Relaxed crystal structures

Na2LiFeF6 (Fm-3m), relaxed in HSE06:
{"group": "Fm-3m", "cell": {"a": 7.783}, "sites": [["Na", "8c", 0.25, 0.25, 0.25], ["Li", "4a", 0, 0, 0], ["Fe", "4b", 0.5, 0.5, 0.5], ["F", "24e", 0.2536, 0, 0]]}

NaAg2FeF6 (Fm-3m), relaxed in r2SCAN+U:
{"group": "Fm-3m", "cell": {"a": 8.103}, "sites": [["Ag", "8c", 0.25, 0.25, 0.25], ["Na", "4a", 0, 0, 0], ["Fe", "4b", 0.5, 0.5, 0.5], ["F", "24e", 0.2631, 0, 0]]}

NaLi2FeF6 (Fm-3m), relaxed in r2SCAN+U:
{"group": "Fm-3m", "cell": {"a": 8.082}, "sites": [["Li", "8c", 0.25, 0.25, 0.25], ["Na", "4a", 0, 0, 0], ["Fe", "4b", 0.5, 0.5, 0.5], ["F", "24e", 0.2629, 0, 0]]}
